Relaxed surfaces of La4Si3 (I-43d)

Miller indices refer to the conventional cell with roughly a = 9.3 Å. A slab's termination, or an adsorbate's site, needn't be the most stable one. Unless it was free, the lattice is the bulk crystal's, which may come from another functional.

A (100) slab (24 La and 18 Si atoms), relaxed in r2SCAN:
42
Lattice="9.3468 0 0 0 9.3468 0 0 0 29.6601" pbc="T T F"
La 1.357 9.056 8.002
La 8.231 4.027 8.597
Si 0.117 6.653 9.155
Si 8.71 1.171 9.427
La 6.626 7.794 9.551
La 3.047 6.312 9.719
Si 5.704 4.767 10.017
Si 3.503 9.284 10.049
La 2.554 2.859 10.716
La 6.022 1.773 10.916
Si 8.997 2.477 11.413
La 0.501 8.805 11.763
La 8.625 5.395 11.954
Si 2.264 5.792 12.519
Si 6.904 8.173 12.467
La 5.212 5.271 13.068
La 3.907 8.689 13.131
Si 4.549 2.33 13.627
La 7.519 1.711 14.246
La 1.605 2.951 14.193
Si 1.083 0 14.83
Si 8.059 4.673 14.83
La 7.519 7.636 15.414
La 1.605 6.396 15.467
Si 4.549 7.017 16.033
La 3.907 0.658 16.53
La 5.212 4.076 16.592
Si 2.264 3.554 17.141
Si 6.904 1.174 17.193
La 8.625 3.951 17.706
La 0.501 0.541 17.897
Si 8.997 6.87 18.247
La 6.022 7.574 18.744
La 2.554 6.488 18.945
Si 3.503 0.062 19.611
Si 5.704 4.58 19.643
La 3.047 3.034 19.941
La 6.626 1.553 20.109
Si 8.71 8.175 20.233
Si 0.117 2.694 20.505
La 8.231 5.32 21.063
La 1.357 0.291 21.658

A (100) slab (24 La and 18 Si atoms), relaxed in r2SCAN with the first 17 atoms held:
42
Lattice="9.3468 0 0 0 9.3468 0 0 0 29.1133" pbc="T T F"
La 0.622 0.622 11.947
La 8.725 4.052 11.947
Si 0 7.01 12.493
La 2.958 6.388 13.04
La 6.388 7.632 13.04
Si 3.505 0 13.662
Si 5.842 4.673 13.662
La 6.388 1.715 14.283
La 2.958 2.958 14.283
Si 0 2.337 14.83
La 8.725 5.295 15.377
La 0.622 8.725 15.377
Si 2.337 5.842 15.998
Si 7.01 8.178 15.998
La 5.295 5.295 16.62
La 4.052 8.725 16.62
Si 4.673 2.337 17.167
Si 4.673 2.337 8.217
La 7.585 1.917 8.467
La 1.761 2.757 8.467
Si 0.687 0.023 9.036
Si 8.66 4.651 9.036
La 1.757 6.497 9.609
La 7.59 7.523 9.609
Si 4.673 7.01 10.461
La 4.079 0.593 10.615
La 5.268 4.08 10.615
Si 7.002 1.147 11.362
Si 2.345 3.527 11.362
La 7.658 1.783 17.633
La 1.689 2.89 17.633
Si 8.218 4.768 18.385
Si 1.129 9.252 18.385
La 1.78 6.329 18.932
La 7.567 7.692 18.932
Si 4.673 7.01 19.299
La 4.183 0.633 19.935
La 5.164 4.04 19.935
Si 7.123 1.603 20.609
Si 2.223 3.07 20.609
La 0.514 0.658 21.128
La 8.832 4.015 21.128

A (211) slab (24 La and 18 Si atoms), relaxed in r2SCAN with the first 18 atoms held:
42
Lattice="8.0945 0 0 0 13.2183 0 0 0 26.702" pbc="T T F"
La 3.688 0 11.25
La 7.736 6.609 11.25
La 5.037 9.035 11.636
La 0.99 10.793 11.636
La 2.426 3.305 12.143
La 6.473 3.305 12.143
Si 0.675 0.826 12.62
Si 4.722 5.783 12.62
La 2.339 7.488 13.544
La 6.387 12.339 13.544
Si 7.42 9.088 13.574
Si 3.373 10.74 13.574
Si 4.722 1.652 14.051
Si 0.675 4.957 14.051
La 2.339 0 15.066
La 6.387 6.609 15.066
La 7.736 2.426 15.452
La 3.688 4.184 15.452
La 2.519 1.998 8.049
La 6.567 4.611 8.049
La 7.913 9.764 8.497
La 3.866 10.064 8.497
Si 5.863 7.484 8.778
Si 1.815 12.343 8.778
Si 4.791 2.754 9.648
Si 0.744 3.855 9.648
La 7.577 0.798 9.79
La 3.53 5.811 9.79
Si 1.97 8.37 10.168
Si 6.017 11.458 10.168
La 1.075 9.861 16.237
La 5.122 9.966 16.237
Si 3.342 7.294 16.39
Si 7.389 12.533 16.39
Si 2.103 2.442 17.275
Si 6.15 4.168 17.275
La 4.902 1.05 17.426
La 0.855 5.559 17.426
Si 7.245 8.033 17.661
Si 3.197 11.795 17.661
La 0.999 0.102 18.649
La 5.046 6.507 18.649

A (310) slab (32 La and 24 Si atoms), relaxed in r2SCAN with the first 25 atoms held:
56
Lattice="9.3468 0 0 -4.6734 14.7785 0 0 0 27.117" pbc="T T F"
La 0.622 2.169 11.908
Si -2.337 7.759 11.884
Si 0 11.453 11.884
La 4.052 6.996 12.206
La 1.715 14.385 12.206
La 4.052 3.349 12.301
Si 1.168 5.172 12.254
La -2.958 10.738 12.301
Si 7.01 2.586 12.623
La 0.622 8.175 12.599
Si 4.673 13.67 12.623
La -1.715 13.992 13.386
Si 3.505 9.606 13.731
La 7.632 5.22 14.077
Si 2.337 1.847 14.84
Si 4.673 5.542 14.84
La 0.622 11.037 14.863
La 8.725 1.085 15.162
La 6.388 8.474 15.162
Si 1.168 14.04 15.209
La 1.715 4.827 15.257
La 4.052 12.216 15.257
La 5.295 2.264 15.555
Si 0 7.759 15.579
Si -2.337 11.453 15.579
Si -1.216 6.836 8.203
La 2.971 2.401 8.391
La 5.35 8.019 8.932
Si 0.198 2.698 9.054
La 1.562 5.623 9.213
Si 2.27 13.781 9.264
La 6.558 1.934 9.391
La -0.533 9.313 9.413
Si -3.148 11.138 9.373
La -0.575 12.956 9.362
Si 4.549 4.671 9.577
La -4.152 14.07 9.611
Si 2.438 8.408 9.957
La 7.571 5.137 10.452
Si 3.49 0.726 10.741
La 2.985 11.148 10.969
La 2.941 8.048 16.459
Si 8.116 3.68 16.783
La -1.753 14.192 16.921
Si 2.314 10.781 17.606
La 5.19 5.165 17.82
La -0.659 9.857 17.776
Si 4.651 14.504 17.905
La 1.873 2.521 18.03
La -0.572 6.241 18.127
La 1.756 13.65 18.107
Si 2.266 5.442 18.209
Si 6.189 8.142 18.16
Si 4.802 1.543 18.431
La 5.159 11.022 18.357
La 7.604 1.987 19.088

A (321) slab (40 La and 30 Si atoms), relaxed in r2SCAN with the first 31 atoms held:
70
Lattice="8.0945 0 0 -2.6982 20.1913 0 0 0 29.4591" pbc="T T F"
Si 0.675 14.963 12.212
La 5.037 6.444 12.484
La 3.688 16.54 12.484
Si 4.722 3.065 12.836
La 0.99 8.17 12.816
La 3.688 10.625 12.896
Si 2.024 18.929 13.461
Si 0.675 1.983 14.085
La 2.339 4.565 14.065
La -0.359 17.115 14.145
Si -0.675 6.129 14.397
Si 0.675 11.177 14.397
La -1.622 13.701 14.397
La 2.426 13.701 14.397
Si 3.373 7.752 14.71
La 6.387 9.328 14.982
La 5.037 19.424 14.982
La 3.688 0.959 15.314
Si 4.722 16.045 15.334
La 6.387 3.414 15.394
Si 4.722 11.718 15.959
La 2.339 9.904 16.643
Si 0.675 14.963 16.583
La 2.339 17.545 16.563
Si 3.373 3.966 16.895
La 1.077 6.49 16.895
La 5.124 6.49 16.895
Si -0.675 19.11 16.895
Si 6.071 0.541 17.208
La 0.99 2.117 17.48
La -0.359 12.213 17.48
La 6.554 2.774 8.194
La 4.843 19.14 9.137
Si 5.826 5.481 9.409
Si 3.547 16.399 9.381
Si 4.881 0.614 9.458
La -0.171 7.776 9.552
La 3.865 8.048 9.611
Si 0.606 1.874 9.822
La 3.499 3.553 10.003
La 2.519 13.65 10.081
Si 1.809 10.188 10.318
La -1.827 15.43 10.43
La 1.164 17.978 10.499
Si 2.015 6.053 10.954
Si 6.06 9.096 11.542
La -0.374 4.205 11.644
La -0.444 11.687 11.619
Si -1.897 18.282 11.735
La 2.424 0.707 11.883
La 6.505 0.793 11.964
Si 4.728 13.413 11.984
Si -0.73 9.015 17.789
La 3.712 13.945 17.795
La -1.704 16.351 17.821
Si 7.396 4.532 18.295
La 5.099 2.715 19.033
Si 3.099 7.734 18.972
La 4.88 10.414 19.083
Si 2.136 11.833 19.252
Si 3.403 16.869 19.344
La 1.103 19.259 19.411
La 5.376 19.362 19.433
Si 6.155 13.542 19.616
La 1.971 4.717 19.69
La 0.871 14.881 19.937
Si 2.426 1.689 20.035
La 0.965 9.301 20.149
Si -0.824 17.315 20.637
La 5.097 15.615 21.372
